Relaxed surfaces of YCoGa (Pnma)

Miller indices refer to the conventional cell with roughly a = 7.0 Å, b = 4.3 Å, c = 6.8 Å. A slab's termination, or an adsorbate's site, needn't be the most stable one. Unless it was free, the lattice is the bulk crystal's, which may come from another functional.

A (101) slab (12 Co, 12 Ga and 12 Y atoms), relaxed in PBEsol:
36
Lattice="4.3625 0 0 0 9.688 0 0 0 28.1754" pbc="T T F"
Y 3.272 0.891 7.709
Y 1.091 5.43 7.832
Ga 3.272 7.59 7.839
Co 1.091 2.588 8.471
Ga 3.272 3.623 8.664
Co 1.091 8.033 8.739
Co 3.272 5.915 9.545
Ga 1.091 0.602 9.708
Co 3.272 1.658 10.241
Ga 1.091 6.555 10.641
Y 3.272 8.557 10.675
Y 1.091 3.498 10.802
Y 3.272 5.558 12.469
Ga 3.272 2.47 12.599
Y 1.091 0.461 12.756
Co 1.091 7.321 13.03
Co 1.091 3.061 13.654
Ga 3.272 8.327 13.694
Co 3.272 0.956 14.521
Ga 1.091 5.378 14.481
Co 3.272 6.384 15.145
Y 3.272 3.556 15.419
Ga 1.091 1.547 15.577
Y 1.091 8.147 15.707
Y 3.272 0.519 17.374
Y 1.091 5.147 17.501
Ga 3.272 7.15 17.535
Co 1.091 2.359 17.935
Ga 3.272 3.415 18.468
Co 1.091 7.79 18.63
Co 3.272 5.672 19.437
Ga 1.091 0.393 19.511
Co 3.272 1.429 19.704
Ga 1.091 6.115 20.337
Y 3.272 8.274 20.343
Y 1.091 3.126 20.466

A (211) slab (20 Co, 20 Ga and 20 Y atoms), relaxed in PBEsol:
60
Lattice="8.0223 0 0 -3.2777 10.1067 0 0 0 27.3317" pbc="T T F"
Ga 5.113 6.128 8.065
Co 6.529 1.275 8.428
Y -1.134 8.555 8.41
Y 4.919 3.229 8.548
Ga 1.127 6.538 8.537
Ga 4.394 0.321 8.634
Y 0.595 3.613 8.574
Co 3.039 5.242 8.817
Y 3.354 8.514 8.821
Co 2.548 1.751 8.967
Ga 0.533 0.693 9.327
Co -1.003 5.99 9.484
Co 0.915 8.384 10.065
Ga 2.845 3.474 10.568
Y 4.479 5.959 10.924
Ga -1.225 4.001 10.969
Y 6.149 1.118 11.066
Co 0.671 2.397 11.087
Y 2.813 0.54 11.236
Ga -1.194 7.729 11.21
Co 4.923 9.285 11.163
Y 1.095 5.795 11.422
Ga 2.75 8.3 11.763
Co 4.722 3.359 12.13
Co -1.428 5.755 12.716
Ga 0.447 0.795 12.997
Y 2.123 3.238 13.46
Ga 4.523 1.341 13.578
Co 3.068 9.807 13.635
Co 2.582 6.748 13.697
Y 5.149 8.025 13.67
Y 0.501 8.531 13.661
Ga 4.405 5.108 13.754
Y 6.804 3.211 13.872
Ga 0.459 5.653 14.335
Co 2.334 0.694 14.616
Co 4.206 3.09 15.202
Ga 2.9 8.255 15.568
Y -0.19 0.654 15.909
Y -1.908 5.909 16.095
Ga -1.178 8.827 16.122
Co 0.234 4.052 16.245
Co 0.727 7.27 16.168
Y 2.779 5.33 16.265
Y 4.448 0.49 16.408
Ga 2.13 2.448 16.362
Ga 6.083 2.975 16.764
Co 4.735 8.171 17.266
Co 1.908 0.459 17.848
Ga 0.372 5.756 18.005
Co 6.38 4.698 18.365
Co 5.889 1.207 18.515
Y 2.296 8.042 18.511
Ga 4.534 6.128 18.697
Y 0.311 2.835 18.758
Y 4.009 3.22 18.784
Ga 4.523 10.017 18.795
Co 2.399 5.173 18.903
Y -1.238 8 18.922
Ga 3.815 0.321 19.267

A (010) slab (12 Co, 12 Ga and 12 Y atoms), relaxed in PBEsol:
36
Lattice="6.7325 0 0 0 6.9665 0 0 0 26.2062" pbc="T T F"
Ga 0.918 2.215 7.555
Ga 2.448 5.698 7.555
Y 4.66 3.276 7.677
Y 5.439 6.759 7.677
Co 2.949 1.026 7.911
Co 0.417 4.509 7.911
Co 6.315 2.422 9.735
Co 3.783 5.905 9.735
Y 1.294 0.183 9.827
Y 2.072 3.666 9.827
Ga 4.138 1.357 9.897
Ga 5.961 4.84 9.897
Co 2.933 1.063 12.044
Ga 0.726 2.139 11.99
Y 4.67 3.322 12.037
Co 0.433 4.546 12.044
Ga 2.64 5.622 11.99
Y 5.429 6.805 12.037
Y 1.304 0.162 14.169
Ga 4.092 1.344 14.216
Co 6.299 2.42 14.162
Y 2.063 3.645 14.169
Ga 6.006 4.827 14.216
Co 3.799 5.903 14.162
Ga 0.771 2.126 16.309
Ga 2.595 5.609 16.309
Y 4.66 3.3 16.379
Y 5.439 6.783 16.379
Co 2.949 1.062 16.472
Co 0.417 4.545 16.472
Co 6.315 2.458 18.296
Co 3.783 5.941 18.296
Y 1.294 0.207 18.529
Y 2.073 3.691 18.529
Ga 4.284 1.268 18.651
Ga 5.814 4.752 18.651

A (112) slab (20 Co, 20 Ga and 20 Y atoms), relaxed in PBEsol:
60
Lattice="8.2197 0 0 3.589 10.0004 0 0 0 26.6281" pbc="T T F"
Ga 5.937 5.251 7.825
Y 9.76 8.41 7.901
Co 4.35 0.607 8.017
Ga 3.011 2.505 7.985
Y 8.298 3.597 8.087
Co 5.117 7.388 8.474
Y 1.121 0.217 8.622
Co 7.937 6.378 8.591
Ga 6.472 1.244 8.725
Y 3.125 5.401 8.739
Co 5.088 3.25 8.926
Ga 7.096 8.579 8.9
Co 2.015 3.243 10.069
Ga 3.574 7.921 10.192
Y 4.042 1.071 10.492
Ga 8.904 5.25 10.454
Y 6.04 6.24 10.587
Co 7.379 0.148 10.728
Co 5.643 9.065 10.9
Y 6.987 2.965 11.123
Ga 4.153 3.941 11.159
Y 9.038 8.082 11.237
Ga 1.197 1.301 11.387
Co 2.767 5.97 11.497
Co 8.016 5.925 12.648
Ga 5.988 0.603 12.756
Y 1.733 3.81 12.884
Ga 6.604 7.958 12.924
Y 3.788 8.937 13.001
Co 5.045 2.851 13.218
Co 8.037 1.754 13.41
Y 4.664 5.669 13.627
Y 3.13 0.795 13.744
Ga 10.068 6.647 13.704
Ga 7.094 4.002 13.872
Co 8.656 8.68 13.981
Co 5.684 8.635 15.131
Ga 3.666 3.304 15.241
Y 7.633 6.524 15.391
Ga 0.71 0.664 15.469
Y 6.095 1.64 15.505
Co 2.808 5.54 15.728
Co 5.704 4.457 15.9
Y 10.632 8.366 16.041
Y 9.04 3.534 16.136
Ga 7.767 9.355 16.174
Ga 4.878 6.684 16.436
Co 2.848 1.362 16.559
Co 7.995 1.355 17.702
Ga 9.575 6.027 17.729
Ga 6.611 3.361 17.903
Y 5.327 9.205 17.889
Y 3.741 4.388 18.006
Co 8.734 8.228 18.037
Co 3.334 7.217 18.154
Y 4.784 1.008 18.541
Ga 1.851 2.1 18.643
Co 8.733 3.998 18.611
Y 6.911 6.195 18.727
Ga 10.734 9.354 18.804

A (302) slab (24 Co, 24 Ga and 24 Y atoms), relaxed in PBEsol:
72
Lattice="4.3625 0 0 0 24.537 0 0 0 27.9125" pbc="T T F"
Ga 3.272 23.757 7.737
Y 1.091 21.471 8.177
Co 1.091 24.061 8.614
Ga 1.091 1.923 8.733
Y 3.272 17.06 8.923
Y 1.091 4.767 9.336
Co 1.091 18.857 9.363
Ga 3.272 19.907 9.386
Co 3.272 3.056 9.549
Ga 3.272 14.166 9.613
Co 3.272 22.31 9.733
Y 1.091 12.051 10.008
Y 3.272 0.554 10.266
Co 1.091 14.761 10.426
Y 3.272 7.605 10.704
Ga 1.091 23.106 10.742
Ga 1.091 17.146 10.948
Co 1.091 9.424 11.151
Ga 3.272 10.464 11.193
Co 3.272 18.289 11.297
Ga 3.272 4.6 11.372
Y 1.091 20.173 11.512
Co 3.272 12.866 11.618
Y 1.091 2.587 11.894
Co 1.091 5.348 12.182
Y 3.272 15.638 12.208
Ga 1.091 13.677 12.585
Ga 1.091 7.718 12.743
Y 3.272 22.518 12.692
Co 1.091 24.383 12.852
Co 3.272 8.841 13.098
Ga 3.272 0.976 13.243
Y 1.091 10.731 13.313
Co 3.272 3.436 13.547
Ga 3.272 19.522 13.486
Y 3.272 6.156 13.949
Y 1.091 17.597 13.964
Ga 1.091 4.231 14.427
Co 1.091 20.317 14.365
Y 3.272 13.023 14.6
Ga 1.091 22.777 14.669
Co 1.091 14.912 14.814
Co 3.272 23.907 15.061
Y 1.091 1.235 15.221
Ga 3.272 16.035 15.169
Ga 3.272 10.076 15.327
Y 1.091 8.116 15.705
Co 3.272 18.405 15.731
Y 3.272 21.166 16.019
Co 1.091 10.888 16.295
Y 3.272 3.581 16.401
Ga 1.091 19.153 16.54
Co 1.091 5.464 16.616
Ga 1.091 13.289 16.72
Co 3.272 14.33 16.762
Ga 3.272 6.607 16.964
Ga 3.272 0.647 17.171
Y 1.091 16.148 17.208
Co 3.272 8.992 17.486
Y 1.091 23.199 17.647
Y 3.272 11.702 17.904
Co 1.091 1.443 18.18
Ga 1.091 9.587 18.299
Co 1.091 20.697 18.363
Ga 1.091 3.846 18.526
Co 3.272 4.896 18.55
Y 3.272 18.986 18.576
Y 1.091 6.693 18.99
Ga 3.272 21.83 19.179
Co 3.272 24.229 19.298
Y 3.272 2.282 19.736
Ga 1.091 24.533 20.175

A (212) slab (20 Co, 20 Ga and 20 Y atoms), relaxed in PBEsol:
60
Lattice="9.688 0 0 4.6786 9.9781 0 0 0 25.5503" pbc="T T F"
Ga 1.131 1.996 7.666
Y 8.747 4.163 7.962
Ga 12.527 9.148 8.352
Y 5.845 9.183 8.422
Co 1.994 4.007 8.461
Co 8.687 1.393 8.615
Y 3.741 6.188 8.652
Ga 6.768 6.311 8.852
Y 5.894 1.243 9.006
Co 6.279 4.021 9.017
Co 2.92 1.277 9.105
Ga 4.019 3.388 9.417
Ga 10.644 5.77 9.632
Y 8.931 8.16 9.894
Co 11.777 7.925 10.195
Ga 7.824 2.91 10.444
Co 8.363 5.372 10.421
Y 10.842 2.881 10.515
Co 6.335 7.705 10.782
Ga 2.207 0.071 11.027
Y 8.861 0.166 10.96
Co 2.962 5.049 10.998
Y 5.793 4.83 11.416
Ga 4.025 7.219 11.466
Ga 10.729 9.551 11.758
Y 4.236 1.905 12.09
Co 7.048 1.746 12.442
Ga 7.822 6.703 12.425
Y 10.886 6.635 12.465
Co 8.457 9.088 12.582
Co 1.562 1.473 12.968
Ga 2.197 3.857 13.125
Y 8.821 3.925 13.086
Co 12.658 8.814 13.108
Y 5.783 8.655 13.461
Ga 8.978 1.01 13.792
Ga 5.994 3.342 14.085
Y 4.226 5.731 14.135
Ga 3.133 0.512 14.523
Y 6.167 0.417 14.59
Co 7.057 5.511 14.553
Co 3.683 2.856 14.769
Y 8.865 7.68 15.036
Co 11.344 5.188 15.13
Ga 11.883 7.651 15.106
Co 7.93 2.636 15.355
Y 10.776 2.401 15.657
Ga 9.063 4.79 15.918
Ga 6 7.173 16.134
Co 7.099 9.284 16.445
Co 3.74 6.539 16.533
Y 13.813 9.317 16.544
Ga 3.251 4.249 16.698
Y 6.278 4.373 16.899
Co 11.02 9.168 16.935
Y 4.174 1.377 17.129
Co 8.025 6.554 17.089
Ga 7.18 1.413 17.198
Y 10.96 6.397 17.588
Ga 8.888 8.564 17.884

A (013) slab (24 Co, 24 Ga and 24 Y atoms), relaxed in PBEsol:
72
Lattice="6.9665 0 0 0 14.7176 0 0 0 25.9495" pbc="T T F"
Y 0.143 0.503 7.748
Y 3.34 7.862 7.748
Ga 4.905 5.216 7.809
Ga 5.544 12.575 7.809
Ga 2.214 2.745 8.093
Co 4.554 2.903 8.138
Ga 1.269 10.104 8.093
Co 5.896 10.262 8.138
Y 3.625 0.174 8.334
Co 2.636 5.123 8.273
Y 6.824 7.533 8.334
Co 0.847 12.481 8.273
Y 0.159 4.269 9.557
Y 3.324 11.627 9.557
Co 4.626 6.683 9.76
Co 5.823 14.042 9.76
Ga 5.624 1.753 9.902
Ga 4.826 9.112 9.902
Co 1.123 1.614 10.006
Co 2.36 8.973 10.006
Ga 2.1 6.515 10.098
Ga 1.383 13.873 10.098
Y 3.618 3.96 10.366
Y 6.832 11.319 10.366
Y 3.331 0.778 11.664
Y 0.152 8.136 11.664
Ga 5.632 5.604 11.817
Ga 4.818 12.963 11.817
Co 5.942 3.16 11.884
Co 4.508 10.519 11.884
Ga 1.362 2.982 12.121
Co 1.075 5.444 12.094
Ga 2.121 10.341 12.121
Co 2.408 12.803 12.094
Y 6.814 0.419 12.276
Y 3.636 7.778 12.276
Y 3.331 4.659 13.673
Y 0.152 12.018 13.673
Ga 4.845 2.096 13.829
Ga 5.605 9.455 13.829
Co 5.891 6.994 13.856
Co 4.559 14.352 13.856
Co 2.459 1.919 14.066
Ga 1.335 6.834 14.133
Co 1.025 9.278 14.066
Ga 2.149 14.192 14.133
Y 6.814 4.301 14.286
Y 3.635 11.66 14.286
Y 0.135 1.119 15.584
Y 3.349 8.477 15.584
Co 4.606 3.465 15.944
Ga 4.866 5.923 15.852
Co 5.843 10.823 15.944
Ga 5.583 13.282 15.852
Ga 2.141 3.326 16.047
Ga 1.342 10.684 16.047
Co 2.34 5.755 16.189
Co 1.143 13.113 16.189
Y 3.642 0.81 16.392
Y 6.807 8.169 16.392
Y 0.142 4.904 17.615
Y 3.341 12.263 17.615
Co 4.33 7.315 17.676
Co 6.119 14.674 17.676
Co 1.071 2.176 17.812
Co 2.413 9.534 17.812
Ga 5.698 2.333 17.856
Ga 4.752 9.692 17.856
Ga 2.061 7.222 18.14
Ga 1.422 14.581 18.14
Y 3.627 4.575 18.201
Y 6.823 11.934 18.201

A (121) slab (24 Co, 24 Ga and 24 Y atoms), relaxed in PBEsol:
72
Lattice="9.688 0 0 -0.3309 10.6198 0 0 0 26.5552" pbc="T T F"
Ga 1.756 6.665 7.729
Y 8.287 6.547 7.78
Y 8.592 1.347 7.869
Co 1.918 1.071 8.171
Ga 5.627 5.049 8.206
Ga 3.592 10.372 8.35
Co 6.187 0.369 8.565
Co 3.32 5.195 8.674
Y 0.854 4.047 8.818
Ga 7.249 9.149 8.899
Y 0.804 9.31 8.936
Co 7.741 4.27 8.962
Y 3.824 2.453 9.443
Y 4.109 7.485 9.436
Ga 6.761 2.262 9.837
Co 6.776 7.009 9.906
Co 1.289 6.633 10.053
Ga 0.92 1.379 10.197
Co 8.381 0.446 10.376
Ga 8.738 5.801 10.531
Co 2.915 0.045 10.654
Ga 2.821 4.951 10.939
Y 5.353 10.285 10.916
Y 5.837 4.785 11.113
Ga 1.97 8.458 11.561
Y 8.506 8.543 11.588
Co 2.023 2.813 11.847
Y 8.891 3.098 11.762
Ga 5.69 7.517 12.104
Co 6.295 2.244 12.222
Ga 3.963 1.524 12.402
Co 3.414 6.763 12.515
Co 7.662 6.185 12.736
Ga 7.813 0.458 12.797
Y 0.836 5.906 12.846
Y 1.228 0.338 12.878
Y 3.782 4.208 13.677
Y 3.843 9.26 13.709
Ga 6.885 4.088 13.758
Co 6.705 8.981 13.819
Co 1.264 8.403 14.04
Ga 1.047 3.023 14.154
Co 8.403 2.302 14.333
Ga 8.677 7.649 14.451
Co 2.987 1.733 14.708
Y 5.807 1.449 14.793
Y 5.861 6.623 14.967
Ga 2.709 6.708 14.994
Y 8.53 10.381 15.442
Y 9.013 4.881 15.639
Ga 1.858 10.216 15.616
Co 2.095 4.501 15.901
Ga 5.628 9.365 16.024
Co 6.316 4.101 16.179
Ga 4.089 3.167 16.358
Co 3.39 8.533 16.502
Co 7.591 8.157 16.649
Ga 7.936 2.284 16.718
Y 1.185 2.093 17.112
Y 0.57 7.681 17.119
Co 6.956 0.276 17.593
Y 3.874 5.856 17.619
Y 4.155 0.499 17.737
Ga 7.118 6.017 17.656
Co 1.358 9.971 17.881
Co 8.511 4.177 17.991
Ga 1.086 4.794 18.205
Ga 8.74 10.117 18.35
Co 3.092 3.475 18.384
Y 6.106 3.199 18.687
Ga 2.923 8.501 18.827
Y 6.08 8.619 18.775

A (201) slab (16 Co, 16 Ga and 16 Y atoms), relaxed in PBEsol:
48
Lattice="4.3625 0 0 0 15.1604 0 0 0 27.6541" pbc="T T F"
Ga 3.272 0.074 7.688
Ga 1.091 2.858 8.368
Y 1.091 13.004 8.393
Co 1.091 0.464 8.524
Y 1.091 5.747 8.634
Co 3.272 4.076 9.042
Y 3.272 8.703 9.655
Ga 3.272 11.601 9.785
Co 3.272 14.03 9.835
Co 1.091 10.558 9.874
Y 3.272 1.683 10.054
Ga 3.272 5.816 10.681
Ga 1.091 14.931 10.75
Y 1.091 3.887 11.434
Co 1.091 6.655 11.391
Ga 1.091 9.07 11.673
Co 3.272 10.228 11.865
Y 1.091 12.121 11.864
Co 1.091 1.283 12.699
Y 3.272 14.577 12.759
Ga 3.272 2.452 12.961
Co 3.272 4.928 12.981
Y 3.272 7.68 13.055
Ga 1.091 5.821 13.754
Ga 3.272 11.695 13.9
Y 1.091 9.836 14.599
Co 1.091 12.588 14.673
Ga 1.091 15.064 14.693
Y 1.091 2.939 14.895
Co 3.272 1.072 14.955
Y 3.272 5.395 15.79
Co 1.091 7.287 15.789
Ga 3.272 8.446 15.981
Y 3.272 13.628 16.22
Co 3.272 10.86 16.263
Ga 3.272 2.584 16.904
Ga 1.091 11.7 16.973
Y 1.091 0.672 17.6
Co 1.091 3.486 17.819
Co 3.272 6.957 17.78
Ga 1.091 5.915 17.869
Y 1.091 8.812 17.999
Co 1.091 13.44 18.612
Y 3.272 11.768 19.02
Co 3.272 1.891 19.13
Y 3.272 4.512 19.261
Ga 3.272 14.658 19.286
Ga 1.091 2.282 19.966

A (203) slab (24 Co, 24 Ga and 24 Y atoms), relaxed in PBEsol with the first 29 atoms held:
72
Lattice="4.3625 0 0 0 24.8614 0 0 0 28.2472" pbc="T T F"
Ga 3.272 17.609 12.004
Y 1.091 7.552 12.058
Ga 1.091 14.545 12.242
Y 3.272 24.602 12.187
Ga 1.091 10.584 12.525
Y 3.272 12.581 12.822
Co 1.091 21.946 12.851
Co 1.091 1.376 13.081
Co 3.272 15.419 13.051
Y 1.091 4.215 13.31
Co 3.272 19.711 13.281
Ga 3.272 6.211 13.606
Ga 3.272 2.25 13.89
Y 1.091 17.054 13.944
Y 3.272 9.243 14.074
Ga 1.091 24.047 14.128
Ga 1.091 20.087 14.412
Co 1.091 6.587 14.737
Y 3.272 22.083 14.709
Co 3.272 0.06 14.938
Co 1.091 10.878 14.967
Co 3.272 4.352 15.168
Y 1.091 13.717 15.196
Ga 3.272 15.714 15.493
Y 1.091 1.695 15.831
Ga 3.272 11.753 15.777
Ga 1.091 8.689 16.015
Y 3.272 18.746 15.961
Ga 1.091 4.728 16.298
Y 1.091 0.633 7.77
Ga 3.272 2.688 8.046
Y 3.272 5.668 8.495
Co 1.091 2.87 9.016
Co 3.272 0.683 9.443
Y 1.091 10.07 9.532
Co 1.091 7.153 9.584
Ga 3.272 12.223 9.912
Ga 3.272 8.131 10.003
Y 1.091 23.008 10.25
Ga 1.091 4.956 10.38
Y 3.272 15.225 10.365
Ga 1.091 1.081 10.643
Co 1.091 12.436 10.927
Y 3.272 3.053 10.996
Co 3.272 5.871 11.124
Co 3.272 10.243 11.27
Co 1.091 16.709 11.447
Y 1.091 19.524 11.398
Ga 3.272 21.567 11.708
Co 3.272 9.596 16.556
Y 3.272 6.765 16.711
Co 1.091 16.042 16.747
Co 1.091 20.385 16.891
Y 1.091 23.194 17.01
Co 3.272 13.86 17.09
Ga 3.272 0.29 17.393
Ga 3.272 21.309 17.648
Y 1.091 11.06 17.66
Y 3.272 3.291 17.832
Ga 1.091 18.137 18.011
Ga 1.091 14.062 18.105
Co 3.272 19.107 18.436
Y 3.272 16.211 18.496
Co 1.091 0.628 18.591
Co 1.091 4.923 18.756
Co 3.272 23.335 18.995
Ga 3.272 5.748 19.453
Y 1.091 20.58 19.531
Ga 1.091 2.78 19.843
Ga 1.091 23.531 19.965
Y 3.272 0.835 20.335
Co 3.272 3.612 20.285

A (210) slab (16 Co, 16 Ga and 16 Y atoms), relaxed in PBEsol:
48
Lattice="6.7325 0 0 0 11.165 0 0 0 25.8989" pbc="T T F"
Y 1.859 1.451 8.347
Y 1.507 7.034 8.347
Co 0.696 3.884 8.413
Co 2.67 9.467 8.413
Ga 2.923 4.328 8.486
Ga 0.443 9.911 8.486
Ga 5.91 2.235 9.201
Ga 4.188 7.817 9.201
Y 5.524 5.163 9.554
Y 4.575 10.746 9.554
Co 3.769 2.78 10.1
Co 6.33 8.362 10.1
Co 0.365 0.288 10.322
Co 3.001 5.871 10.322
Y 1.317 3.628 11.025
Y 2.049 9.21 11.025
Ga 2.551 0.975 11.238
Ga 0.815 6.557 11.238
Ga 4.092 4.313 11.981
Ga 6.007 9.896 11.981
Y 5.44 1.687 12.117
Y 4.659 7.269 12.117
Co 6.321 5.043 12.753
Co 3.778 10.626 12.753
Co 2.954 2.415 13.146
Co 0.412 7.997 13.146
Y 1.293 0.189 13.782
Y 2.073 5.771 13.782
Ga 0.725 3.144 13.918
Ga 2.641 8.727 13.918
Ga 4.181 0.901 14.661
Ga 5.917 6.483 14.661
Y 4.683 3.83 14.874
Y 5.415 9.413 14.874
Co 6.368 1.587 15.577
Co 3.731 7.169 15.577
Co 0.403 4.678 15.799
Co 2.964 10.26 15.799
Y 2.158 2.295 16.345
Y 1.208 7.877 16.345
Ga 2.544 5.223 16.698
Ga 0.822 10.806 16.698
Ga 6.29 3.13 17.413
Ga 3.809 8.712 17.413
Co 4.062 3.574 17.486
Co 6.036 9.156 17.486
Y 4.873 0.424 17.552
Y 5.226 6.007 17.552

A (113) slab (24 Co, 24 Ga and 24 Y atoms), relaxed in PBEsol with the first 28 atoms held:
72
Lattice="8.2197 0 0 1.2737 12.9754 0 0 0 26.7364" pbc="T T F"
Co 8.652 10.805 11.304
Ga 1.841 8.761 11.413
Y 4.665 7.773 11.487
Ga 5.974 2.626 11.627
Co 5.068 4.94 11.681
Co 8.015 3.877 12.029
Ga 7.108 6.191 12.083
Y 0.198 1.044 12.223
Ga 3.022 0.057 12.298
Co 5.704 10.987 12.407
Y 3.15 3.016 12.537
Y 7.617 8.962 13.092
Co 5.063 0.991 13.222
Ga 7.745 11.921 13.331
Y 2.349 10.934 13.405
Ga 3.659 5.787 13.545
Co 2.752 8.101 13.6
Co 5.699 7.038 13.947
Ga 4.793 9.352 14.002
Y 6.102 4.204 14.142
Ga 0.706 3.217 14.216
Co 2.115 1.173 14.325
Y 0.835 6.177 14.455
Y 5.302 12.123 15.01
Co 2.747 4.151 15.14
Ga 4.156 2.107 15.249
Y 6.98 1.119 15.324
Ga 1.343 8.948 15.464
Y 0.795 1.322 7.82
Ga 3.464 9.375 7.872
Co 2.898 11.687 8.173
Ga 4.873 12.873 8.232
Y 5.912 7.841 8.423
Co 5.444 10.564 8.442
Ga 0.68 6.797 8.506
Y 8.906 9.858 8.687
Co 1.994 4.871 8.837
Y 4.062 2.725 9.231
Co 2.731 7.644 9.343
Ga 4.13 5.649 9.465
Y 7.073 4.612 9.579
Ga 1.341 12.456 9.789
Co 7.477 1.818 9.896
Co 2.213 0.835 10.019
Ga 1.264 3.057 10.175
Co 7.927 7.883 10.433
Ga 6.567 9.889 10.428
Y 3.732 10.834 10.382
Y 6.757 12.83 10.53
Y 1.731 5.815 11.222
Co 8.723 11.233 15.508
Co 3.385 10.185 15.902
Ga 2.551 12.507 15.972
Ga 6.571 6.346 16.119
Y 3.721 7.368 16.15
Y 6.75 9.318 16.28
Co 7.967 4.279 16.355
Y 1.682 2.284 16.964
Co 8.673 7.216 17.038
Ga 1.839 5.271 17.118
Y 4.666 4.198 17.248
Co 5.087 1.292 17.297
Ga 7.286 12.075 17.372
Co 7.969 0.37 17.59
Ga 7.032 2.561 17.895
Co 5.91 7.597 18.042
Ga 4.388 9.545 18.028
Y 1.518 10.544 17.966
Y 4.635 12.482 18.353
Co 6.497 10.268 18.645
Y 7.579 5.495 18.703
Ga 7.901 8.448 18.94
